Relaxed surfaces of MoSb2Te (P-1)

Miller indices refer to the conventional cell with roughly a = 6.7 Å, b = 6.8 Å, c = 9.7 Å, alpha = 79.8°, beta = 93.8°, gamma = 90.0°. A slab's termination, or an adsorbate's site, needn't be the most stable one. Unless it was free, the lattice is the bulk crystal's, which may come from another functional.

A (001) slab (8 Mo, 16 Sb and 8 Te atoms), relaxed in r2SCAN with the first 12 atoms held:
32
Lattice="6.6842 0 0 -0.0006 6.8779 0 0 0 31.3562" pbc="T T F"
Sb 3.851 2.306 13.461
Sb 3.851 6.292 13.46
Sb 1.289 2.851 14.619
Sb 1.289 5.744 14.62
Te 5.154 0.857 16.737
Te 5.136 4.301 16.739
Sb 1.903 2.59 17.455
Sb 1.902 6.008 17.452
Mo 4.482 2.576 18.676
Mo 4.475 6.02 18.684
Mo 0.151 0.857 18.842
Mo 0.144 4.3 18.851
Te 5.725 2.578 7.251
Te 5.725 6.017 7.252
Sb 2.413 0.86 7.908
Sb 2.417 4.296 7.974
Mo 5.07 0.859 9.19
Mo 5.065 4.297 9.197
Mo 0.665 2.574 9.438
Mo 0.668 6.022 9.437
Sb 3.254 2.561 10.525
Sb 3.255 6.036 10.528
Te 0.004 0.858 11.367
Te 6.678 4.298 11.363
Sb 2.73 0.859 20.078
Sb 2.727 4.292 20.075
Te 6.188 2.576 20.793
Te 6.143 6.02 20.786
Sb 3.356 1.131 22.914
Sb 3.355 4.033 22.913
Sb 0.975 0.482 24.295
Sb 0.98 4.678 24.303

A (001) slab (16 Mo, 32 Sb and 16 Te atoms), relaxed in r2SCAN with the first 36 atoms held:
64
Lattice="6.8779 0 0 0.0012 13.3685 0 0 0 33.4741" pbc="T T F"
Mo 0.857 1.688 12.506
Mo 4.301 1.695 12.514
Mo 0.858 8.372 12.506
Mo 4.302 8.379 12.514
Mo 2.582 6.025 12.681
Mo 6.016 6.018 12.673
Mo 2.582 12.71 12.681
Mo 6.016 12.703 12.673
Sb 2.568 3.446 13.901
Sb 6.028 3.446 13.904
Sb 2.568 10.131 13.901
Sb 6.028 10.13 13.904
Te 4.301 0.013 14.62
Te 0.857 6.68 14.617
Te 4.301 6.698 14.62
Te 0.858 13.364 14.617
Sb 2.306 2.833 16.738
Sb 6.292 2.833 16.737
Sb 2.307 9.517 16.738
Sb 6.293 9.517 16.737
Sb 2.852 5.395 17.895
Sb 5.744 5.395 17.896
Sb 2.852 12.079 17.895
Sb 5.745 12.079 17.896
Te 0.857 1.53 20.013
Te 4.301 1.548 20.015
Te 0.858 8.214 20.013
Te 4.302 8.232 20.015
Sb 2.59 4.781 20.732
Sb 6.008 4.782 20.729
Sb 2.591 11.465 20.732
Sb 6.009 11.466 20.729
Mo 2.577 2.202 21.952
Mo 6.02 2.209 21.96
Mo 2.577 8.886 21.952
Mo 6.021 8.893 21.96
Sb 0.493 9.135 7.075
Sb 4.679 9.131 7.079
Sb 1.245 4.436 8.436
Sb 3.909 4.423 8.434
Sb 1.134 11.514 8.439
Sb 4.03 11.513 8.439
Te 2.582 1.031 10.57
Te 6.016 1.036 10.556
Te 2.583 7.724 10.567
Te 6.016 7.683 10.57
Sb 0.883 4.275 11.282
Sb 4.278 4.276 11.28
Sb 0.867 10.949 11.284
Sb 4.297 10.951 11.281
Mo 0.862 6.566 22.15
Mo 0.856 13.25 22.125
Mo 4.304 13.255 22.129
Mo 4.295 6.571 22.158
Sb 0.882 3.965 23.36
Sb 4.274 3.961 23.359
Sb 0.862 10.647 23.429
Sb 4.299 10.647 23.462
Te 2.579 0.505 24.07
Te 6.018 0.519 24.087
Te 2.576 7.248 24.098
Te 6.02 7.216 24.105
Sb 1.259 3.942 26.204
Sb 3.911 3.904 26.201

A (101) slab (8 Mo, 16 Sb and 8 Te atoms), relaxed in r2SCAN:
32
Lattice="6.8779 0 0 1.7199 11.8768 0 0 0 23.1757" pbc="T T F"
Te 2.584 2.718 7.253
Te 6.01 2.7 7.264
Sb 2.568 6.672 7.377
Sb 6.031 6.673 7.379
Mo 0.854 4.55 8.146
Mo 4.3 4.576 8.143
Sb 2.851 10.999 8.218
Sb 5.746 10.996 8.217
Sb 2.317 8.522 9.57
Sb 6.284 8.521 9.57
Mo 2.582 3.195 9.968
Mo 6.013 3.185 9.968
Sb 0.871 1.001 10.436
Sb 4.289 0.998 10.431
Te 0.856 5.099 10.745
Te 4.3 5.108 10.734
Te 4.3 10.275 12.43
Te 7.734 10.266 12.442
Sb 2.566 2.495 12.74
Sb 6.026 2.499 12.745
Mo 0.854 0.301 13.207
Mo 4.301 0.311 13.208
Sb 2.839 6.851 13.605
Sb 5.75 6.853 13.605
Sb 2.306 4.375 14.958
Sb 6.289 4.377 14.959
Mo 4.303 10.824 15.029
Mo 7.734 10.798 15.032
Sb 2.588 8.701 15.799
Sb 6.003 8.7 15.797
Te 0.853 0.779 15.923
Te 4.304 0.796 15.912

A (103) slab (16 Mo, 32 Sb and 16 Te atoms), relaxed in r2SCAN with the first 32 atoms held:
64
Lattice="6.8779 0 0 1.7211 22.6328 0 0 0 27.8043" pbc="T T F"
Te 2.577 21.343 11.402
Te 6.021 21.359 11.397
Mo 2.577 15.924 11.567
Mo 6.021 15.934 11.571
Sb 2.306 2.173 12.145
Sb 6.291 2.172 12.144
Sb 2.851 4.984 12.127
Sb 5.744 4.984 12.128
Sb 4.288 18.105 12.101
Sb 7.748 18.106 12.104
Sb 2.59 11.685 12.171
Sb 6.008 11.684 12.168
Mo 4.301 13.865 12.705
Mo 7.735 13.855 12.701
Te 0.857 8.43 12.875
Te 4.301 8.447 12.87
Te 2.576 15.268 14.192
Te 6.021 15.285 14.187
Mo 2.577 9.85 14.357
Mo 6.02 9.86 14.361
Sb 4.287 12.031 14.891
Sb 7.747 12.031 14.894
Sb 4.026 18.731 14.935
Sb 8.012 18.731 14.934
Sb 4.572 21.543 14.917
Sb 7.464 21.543 14.918
Sb 2.59 5.61 14.961
Sb 6.008 5.61 14.958
Mo 0.857 7.781 15.491
Mo 4.3 7.791 15.495
Te 0.856 2.356 15.665
Te 4.301 2.373 15.66
Te 7.732 20.724 7.25
Te 4.306 20.725 7.25
Mo 2.58 21.975 8.855
Mo 6.019 22.005 8.865
Sb 2.561 1.588 9.3
Sb 6.037 1.587 9.3
Sb 2.58 17.756 9.302
Sb 6.018 17.766 9.316
Mo 4.303 19.977 9.922
Mo 7.734 19.975 9.921
Te 4.302 14.527 10.065
Te 7.735 14.524 10.063
Te 2.575 9.189 16.989
Te 6.02 9.229 16.961
Mo 2.573 3.747 17.176
Mo 6.023 3.751 17.176
Sb 0.857 5.946 17.689
Sb 4.295 5.943 17.682
Sb 1.142 12.668 17.822
Sb 4.001 12.666 17.821
Sb 4.321 22.128 17.755
Sb 7.717 22.128 17.753
Sb 4.655 15.37 18.063
Sb 7.36 15.371 18.061
Mo 0.855 1.681 18.191
Mo 4.303 1.718 18.203
Te 2.57 2.962 19.815
Te 6.026 2.985 19.814
Sb 1.124 6.599 20.5
Sb 4.025 6.591 20.496
Sb 4.665 9.331 20.734
Sb 7.355 9.337 20.741

A (001) slab (16 Mo, 32 Sb and 16 Te atoms), relaxed in r2SCAN:
64
Lattice="6.8779 0 0 0.0012 13.3685 0 0 0 34.6328" pbc="T T F"
Sb 0.494 9.224 7.047
Sb 4.693 9.217 7.058
Sb 1.141 11.594 8.416
Sb 4.037 11.592 8.417
Te 2.579 1.075 10.518
Te 6.02 1.057 10.512
Te 2.582 7.685 10.531
Te 6.016 7.64 10.561
Sb 0.859 4.322 11.182
Sb 4.303 4.324 11.234
Sb 0.865 10.965 11.243
Sb 4.3 10.967 11.242
Mo 0.857 1.669 12.472
Mo 4.303 1.676 12.471
Mo 0.863 8.356 12.472
Mo 4.296 8.362 12.481
Mo 2.58 12.741 12.645
Mo 6.021 12.736 12.645
Mo 2.58 6.068 12.723
Mo 6.018 6.065 12.746
Sb 2.566 3.475 13.805
Sb 6.032 3.464 13.819
Sb 2.567 10.148 13.868
Sb 6.027 10.146 13.875
Te 4.299 0.022 14.594
Te 0.861 13.361 14.601
Te 0.866 6.726 14.656
Te 4.293 6.743 14.659
Sb 2.294 2.823 16.72
Sb 6.314 2.818 16.728
Sb 2.304 9.566 16.716
Sb 6.289 9.564 16.722
Sb 2.855 5.346 17.917
Sb 5.747 5.348 17.911
Sb 2.865 12.088 17.913
Sb 5.723 12.094 17.905
Te 0.858 1.521 20.039
Te 4.298 1.551 20.032
Te 0.866 8.169 19.974
Te 4.293 8.186 19.977
Sb 2.592 4.764 20.765
Sb 6.01 4.765 20.758
Sb 2.593 11.437 20.828
Sb 6.004 11.448 20.814
Mo 2.579 8.844 21.91
Mo 6.019 8.847 21.887
Mo 2.579 2.171 21.988
Mo 6.016 2.175 21.988
Mo 0.863 6.55 22.152
Mo 4.296 6.556 22.161
Mo 0.856 13.236 22.162
Mo 4.302 13.242 22.16
Sb 0.859 3.945 23.391
Sb 4.293 3.946 23.39
Sb 0.856 10.587 23.398
Sb 4.3 10.59 23.451
Te 2.579 0.469 24.115
Te 6.015 0.487 24.121
Te 2.577 7.227 24.102
Te 6.021 7.272 24.071
Sb 1.121 3.32 26.216
Sb 4.018 3.318 26.217
Sb 0.466 5.695 27.575
Sb 4.665 5.688 27.585
